Relaxed structures from a DFT study of one Li atom on free-standing monolayer 1H-WS2 with O in place of one S of the upper face

They can include metastable forms and reference structures, such as a clean host or a free molecule. Learned potentials proposed many of the starting structures, and made any amorphous part.

A slab (LiOS53W27, net moment 1 μB), relaxed in r2SCAN+rVV10:
82
Lattice="14.2655 8.2362 0 -14.2655 8.2362 0 0 0 17" pbc="T T F"
S 14.257 8.231 6.338
S -1.605 2.743 6.461
S 1.597 2.759 6.46
S 4.764 2.751 6.501
S -6.34 5.493 6.513
S -3.176 5.49 6.509
S -0.004 5.5 6.492
S 3.176 5.489 6.509
S 6.34 5.494 6.512
S 9.505 5.487 6.493
S -11.078 8.24 6.462
S -7.926 8.243 6.51
S -4.756 8.237 6.518
S -1.588 8.237 6.513
S 1.585 8.237 6.513
S 4.754 8.236 6.517
S 7.925 8.24 6.506
S 11.089 8.249 6.464
S -6.338 10.981 6.514
S -3.168 10.981 6.509
S -0.002 10.973 6.506
S 3.164 10.978 6.511
S 6.338 10.98 6.512
S 9.501 10.985 6.503
S -1.577 13.715 6.466
S 1.573 13.711 6.464
S 4.76 13.72 6.493
W 1.536 0.887 7.944
W -1.541 0.891 7.974
W -0.016 3.646 8.023
W 11.11 6.415 8.028
W 3.149 14.637 8.025
W 0.001 14.694 7.976
W -3.166 3.646 8.059
W 3.175 3.648 8.057
W -6.343 3.661 8.071
W 6.341 3.662 8.073
W -7.933 6.408 8.066
W -4.757 6.404 8.075
W -1.586 6.4 8.066
W 1.583 6.399 8.066
W 4.755 6.405 8.075
W 7.934 6.411 8.065
W -0.002 9.15 8.073
W -9.521 9.163 8.059
W -6.343 9.152 8.077
W -3.169 9.155 8.076
W 3.167 9.152 8.076
W 6.343 9.151 8.074
W 9.524 9.151 8.056
W -4.748 11.902 8.066
W -1.579 11.909 8.059
W 1.573 11.908 8.062
W 4.75 11.9 8.066
O 0.006 0.005 9.086
S -1.558 2.683 9.587
S 1.545 2.691 9.574
S 4.749 2.743 9.627
S -6.348 5.492 9.632
S -3.165 5.475 9.626
S -0.004 5.462 9.61
S 3.164 5.475 9.626
S 6.35 5.497 9.631
S 9.535 5.507 9.612
S -11.164 8.23 9.577
S -7.943 8.24 9.627
S -4.756 8.236 9.637
S -1.585 8.229 9.633
S 1.582 8.229 9.632
S 4.755 8.236 9.636
S 7.945 8.238 9.626
S 11.164 8.241 9.582
S -6.333 10.988 9.632
S -3.16 10.998 9.629
S -0.005 10.992 9.626
S 3.16 10.994 9.628
S 6.336 10.986 9.631
S 9.517 10.973 9.622
S 4.728 13.738 9.611
S -1.548 13.786 9.583
S 1.545 13.782 9.589
Li 0.852 0.504 10.662

A slab (LiOS53W27, net moment 1 μB), relaxed in r2SCAN+rVV10:
82
Lattice="14.2655 8.2362 0 -14.2655 8.2362 0 0 0 17" pbc="T T F"
S 0.002 0.003 6.343
S 1.599 2.741 6.464
S 4.76 2.749 6.502
S -4.765 2.75 6.504
S -1.601 2.75 6.462
S -9.506 5.489 6.492
S -6.343 5.493 6.511
S -3.176 5.489 6.506
S -0.001 5.497 6.492
S 3.171 5.488 6.507
S 6.338 5.492 6.511
S 9.502 5.487 6.493
S -7.927 8.24 6.507
S -4.756 8.236 6.516
S -1.589 8.235 6.511
S 1.585 8.234 6.511
S 4.754 8.236 6.515
S 7.924 8.244 6.511
S 11.082 8.247 6.468
S -11.093 8.251 6.464
S -6.341 10.98 6.512
S -3.165 10.978 6.511
S -0.002 10.972 6.503
S 3.165 10.979 6.506
S 6.337 10.98 6.511
S -1.584 13.711 6.469
S 1.581 13.712 6.462
W -1.54 0.893 7.965
W 1.54 0.89 7.979
W 0.004 3.643 8.027
W -11.109 6.42 8.027
W 11.103 6.412 8.027
W 0.002 14.694 7.965
W -3.168 3.65 8.056
W 3.161 3.647 8.057
W -6.344 3.663 8.071
W 6.339 3.661 8.07
W -7.935 6.409 8.064
W -4.756 6.403 8.074
W -1.587 6.398 8.064
W 1.583 6.397 8.064
W 4.752 6.403 8.073
W 7.93 6.407 8.066
W -0.001 9.148 8.071
W -9.528 9.152 8.057
W -6.345 9.152 8.073
W -3.17 9.15 8.075
W 3.167 9.153 8.073
W 6.339 9.154 8.075
W 9.52 9.16 8.062
W -4.752 11.901 8.066
W -1.573 11.901 8.062
W 1.575 11.905 8.056
W 4.747 11.901 8.064
O -0.001 0.001 9.087
S -4.748 2.748 9.625
S -1.554 2.688 9.579
S 1.554 2.684 9.586
S 4.744 2.74 9.622
S -9.536 5.506 9.611
S -6.35 5.495 9.63
S -3.165 5.474 9.626
S 0 5.462 9.61
S 3.161 5.474 9.625
S 6.343 5.491 9.63
S 9.53 5.503 9.613
S -11.164 8.241 9.586
S -7.946 8.238 9.625
S -4.757 8.236 9.634
S -1.585 8.227 9.631
S 1.583 8.227 9.63
S 4.753 8.236 9.634
S 7.936 8.24 9.627
S 11.157 8.235 9.591
S -6.339 10.985 9.63
S -3.163 10.99 9.627
S 0.005 10.988 9.625
S 3.157 10.995 9.626
S 6.332 10.987 9.631
S -1.556 13.782 9.591
S 1.55 13.784 9.579
Li -0.82 15.993 10.657

A slab (LiOS53W27, net moment 1 μB), relaxed in r2SCAN+rVV10:
82
Lattice="14.2655 8.2362 0 -14.2655 8.2362 0 0 0 17" pbc="T T F"
S -0.001 0.005 6.344
S -4.764 2.76 6.505
S -1.601 2.76 6.469
S 1.599 2.76 6.47
S 4.762 2.76 6.504
S -9.506 5.497 6.493
S -6.341 5.503 6.513
S -3.178 5.497 6.512
S -0.001 5.508 6.494
S 3.176 5.497 6.512
S 6.338 5.503 6.512
S 9.504 5.496 6.493
S -4.756 8.246 6.517
S -1.588 8.246 6.513
S 1.585 8.246 6.513
S 4.754 8.246 6.517
S -11.085 8.256 6.463
S -7.926 8.251 6.507
S 7.924 8.251 6.507
S 11.083 8.256 6.463
S -6.338 10.991 6.512
S -3.168 10.99 6.508
S -0.001 10.984 6.503
S 3.166 10.99 6.508
S 6.336 10.991 6.512
S -1.575 13.726 6.465
S 1.573 13.726 6.465
W -1.543 0.896 7.966
W 1.541 0.896 7.966
W -0.001 3.659 8.028
W -11.114 6.42 8.028
W 11.112 6.42 8.028
W -0.001 14.702 7.98
W -6.344 3.672 8.072
W -3.174 3.657 8.063
W 3.172 3.657 8.063
W 6.342 3.672 8.072
W -7.933 6.42 8.065
W -4.758 6.415 8.076
W -1.585 6.41 8.067
W 1.582 6.41 8.067
W 4.756 6.415 8.076
W 7.931 6.42 8.065
W -9.523 9.164 8.057
W -6.344 9.162 8.075
W -3.17 9.164 8.075
W -0.001 9.161 8.071
W 3.167 9.164 8.075
W 6.342 9.162 8.075
W 9.52 9.164 8.057
W -4.749 11.912 8.065
W -1.578 11.92 8.058
W 1.576 11.92 8.058
W 4.747 11.912 8.065
O -0.001 0.009 9.088
S -4.754 2.747 9.626
S -1.554 2.701 9.592
S 1.552 2.701 9.592
S 4.752 2.747 9.626
S -9.537 5.514 9.612
S -6.35 5.504 9.632
S -3.168 5.488 9.628
S -0.001 5.476 9.614
S 3.166 5.488 9.628
S 6.347 5.504 9.632
S 9.535 5.514 9.611
S -11.162 8.246 9.58
S -7.944 8.249 9.627
S -4.757 8.247 9.635
S -1.584 8.242 9.632
S 1.582 8.242 9.632
S 4.754 8.247 9.635
S 7.942 8.249 9.627
S 11.16 8.246 9.58
S -6.334 10.997 9.631
S -3.161 11.007 9.626
S -0.001 11.003 9.623
S 3.158 11.007 9.626
S 6.331 10.997 9.631
S -1.548 13.793 9.587
S 1.546 13.793 9.587
Li 0.003 0.962 10.656

A slab (LiOS53W27, net moment 1 μB), relaxed in r2SCAN+rVV10:
82
Lattice="14.2655 8.2362 0 -14.2655 8.2362 0 0 0 17" pbc="T T F"
Li -0.001 14.557 6.143
S -0.001 0.037 7.522
S -4.767 2.755 7.721
S -1.606 2.751 7.679
S 1.603 2.751 7.679
S 4.765 2.755 7.72
S -9.497 5.489 7.71
S -6.339 5.492 7.732
S -3.175 5.49 7.727
S -0.001 5.496 7.711
S 3.173 5.49 7.726
S 6.337 5.492 7.733
S 9.495 5.489 7.711
S -7.92 8.24 7.727
S -4.758 8.233 7.737
S -1.592 8.227 7.73
S 1.59 8.227 7.73
S 4.756 8.233 7.737
S 7.918 8.239 7.727
S -11.08 8.257 7.671
S 11.078 8.257 7.672
S -6.341 10.979 7.732
S -3.175 10.969 7.723
S -0.001 10.957 7.707
S 3.173 10.969 7.722
S 6.339 10.979 7.732
S -1.604 13.702 7.682
S 1.601 13.702 7.682
W -0.001 3.64 9.243
W -11.1 6.432 9.238
W 11.098 6.432 9.239
W -12.722 9.123 9.182
W 12.72 9.123 9.183
W -0.001 14.717 9.18
W -3.166 3.649 9.274
W 3.164 3.649 9.273
W -6.343 3.662 9.291
W 6.341 3.662 9.291
W -7.931 6.408 9.285
W -4.755 6.402 9.296
W -1.586 6.393 9.285
W 1.584 6.393 9.285
W 4.752 6.402 9.296
W 7.929 6.408 9.285
W -3.171 9.15 9.293
W -0.001 9.145 9.284
W 3.169 9.15 9.293
W -9.525 9.155 9.271
W -6.342 9.152 9.295
W 6.34 9.152 9.295
W 9.523 9.155 9.271
W -4.75 11.901 9.283
W -1.572 11.886 9.265
W 1.57 11.886 9.265
W 4.747 11.901 9.282
O -0.001 0.006 10.237
S -4.745 2.74 10.841
S -1.556 2.675 10.796
S 1.554 2.675 10.796
S 4.742 2.74 10.841
S -9.541 5.51 10.828
S -3.162 5.47 10.848
S -0.001 5.455 10.831
S 3.16 5.47 10.848
S 9.539 5.51 10.828
S -11.169 8.246 10.799
S -7.946 8.239 10.845
S -1.583 8.226 10.848
S 1.581 8.226 10.848
S 7.943 8.239 10.846
S 11.167 8.246 10.799
S -3.156 10.995 10.842
S -0.001 10.989 10.837
S 3.154 10.995 10.842
S -1.544 13.784 10.777
S 1.542 13.785 10.777
S -6.349 5.492 10.853
S 6.346 5.492 10.854
S -4.755 8.236 10.857
S 4.753 8.236 10.857
S -6.335 10.987 10.851
S 6.333 10.987 10.85

A slab (LiOS53W27, net moment 1 μB), relaxed in r2SCAN+rVV10:
82
Lattice="14.2655 8.2362 0 -14.2655 8.2362 0 0 0 17" pbc="T T F"
Li 1.675 15.497 6.111
S -0.018 0.012 7.555
S -1.608 2.753 7.709
S 1.597 2.752 7.711
S -9.499 5.484 7.74
S -0.002 5.499 7.744
S 9.504 5.489 7.745
S -11.08 8.26 7.713
S 11.077 8.25 7.708
S -0.007 10.96 7.748
S -1.585 13.712 7.713
S 1.574 13.699 7.716
S -4.766 2.752 7.752
S 4.769 2.761 7.75
S -6.338 5.492 7.764
S -3.175 5.493 7.759
S 3.173 5.49 7.758
S 6.342 5.495 7.765
S -7.912 8.24 7.756
S -4.752 8.237 7.769
S -1.59 8.232 7.764
S 1.588 8.229 7.762
S 4.756 8.232 7.769
S 7.921 8.238 7.76
S -6.336 10.982 7.764
S -3.168 10.978 7.759
S 3.172 10.966 7.755
S 6.341 10.977 7.765
W -1.547 0.892 9.214
W 1.523 0.892 9.218
W -0.011 14.71 9.219
W -3.167 3.649 9.305
W -0.005 3.641 9.275
W 3.164 3.648 9.303
W -6.342 3.662 9.323
W 6.345 3.663 9.322
W -11.103 6.413 9.274
W -7.932 6.408 9.314
W -4.754 6.404 9.327
W -1.585 6.396 9.318
W 1.585 6.394 9.317
W 4.753 6.401 9.327
W 7.933 6.409 9.318
W 11.11 6.422 9.276
W 0 9.145 9.32
W 3.169 9.147 9.325
W 6.342 9.15 9.327
W -9.511 9.162 9.3
W -6.338 9.154 9.325
W -3.168 9.154 9.327
W 9.523 9.154 9.305
W -4.747 11.901 9.318
W -1.574 11.904 9.303
W 1.575 11.886 9.299
W 4.749 11.899 9.314
O -0.009 0.008 10.273
S -1.559 2.676 10.829
S 1.552 2.677 10.828
S -11.167 8.246 10.818
S 11.169 8.247 10.831
S -1.542 13.788 10.827
S 1.543 13.78 10.814
S -4.745 2.74 10.873
S 4.745 2.74 10.87
S -9.54 5.507 10.86
S -6.349 5.493 10.883
S -3.163 5.471 10.879
S -0.001 5.457 10.863
S 3.161 5.468 10.878
S 6.349 5.492 10.884
S 9.54 5.509 10.863
S -7.943 8.241 10.875
S -4.754 8.238 10.889
S -1.583 8.227 10.883
S 1.583 8.225 10.883
S 4.754 8.234 10.888
S 7.945 8.238 10.879
S -6.334 10.987 10.883
S -3.154 10.999 10.878
S 0 10.991 10.871
S 3.156 10.992 10.875
S 6.335 10.986 10.882

A slab (LiOS53W27, net moment 1 μB), relaxed in r2SCAN+rVV10:
82
Lattice="14.2655 8.2362 0 -14.2655 8.2362 0 0 0 17" pbc="T T F"
Li 0 1.939 6.114
S -0.002 16.45 7.556
S -1.615 2.746 7.714
S 1.612 2.747 7.715
S -0.001 5.501 7.74
S -11.084 8.242 7.712
S 11.082 8.242 7.712
S -9.49 10.984 7.748
S -0.001 10.967 7.749
S 9.488 10.984 7.748
S -4.761 13.721 7.743
S -1.581 13.703 7.707
S 1.579 13.703 7.706
S 4.758 13.721 7.743
S -6.345 5.494 7.761
S -3.182 5.498 7.754
S 3.18 5.498 7.754
S 6.343 5.494 7.761
S -7.925 8.239 7.757
S -4.759 8.237 7.767
S -1.589 8.236 7.761
S 1.587 8.236 7.761
S 4.757 8.237 7.766
S 7.923 8.238 7.756
S -6.335 10.98 7.763
S -3.171 10.976 7.756
S 3.169 10.976 7.756
S 6.333 10.98 7.762
W -12.734 9.107 9.219
W 12.731 9.108 9.219
W -0.001 14.685 9.213
W -0.002 3.648 9.275
W -3.182 3.653 9.299
W 3.181 3.654 9.299
W 6.344 3.661 9.319
W -7.935 6.41 9.315
W -4.76 6.405 9.323
W -1.586 6.397 9.313
W 1.584 6.397 9.312
W 4.758 6.405 9.323
W 7.933 6.41 9.316
W -0.001 9.147 9.319
W -9.524 9.154 9.302
W -6.345 9.151 9.325
W -3.171 9.152 9.324
W 3.169 9.152 9.324
W 6.343 9.151 9.325
W 9.522 9.153 9.302
W -4.748 11.901 9.316
W -1.578 11.905 9.302
W 1.575 11.905 9.302
W 4.746 11.901 9.315
W 7.919 11.898 9.319
W -3.15 14.645 9.275
W 3.148 14.644 9.274
O -0.002 16.459 10.273
S -1.56 2.679 10.818
S 1.558 2.679 10.816
S -11.171 8.24 10.826
S 11.169 8.24 10.827
S -1.539 13.783 10.829
S 1.537 13.783 10.829
S 4.746 2.739 10.87
S -6.35 5.493 10.881
S -3.168 5.472 10.873
S -0.001 5.455 10.859
S 3.166 5.472 10.873
S 6.348 5.493 10.881
S -7.949 8.24 10.877
S -4.758 8.235 10.886
S -1.584 8.227 10.88
S 1.582 8.228 10.88
S 4.756 8.235 10.886
S 7.947 8.24 10.877
S -6.334 10.987 10.882
S -3.158 10.996 10.876
S -0.001 10.991 10.87
S 3.156 10.996 10.876
S 6.332 10.987 10.881
S 9.517 10.974 10.869
S -4.726 13.741 10.862
S 4.723 13.741 10.861
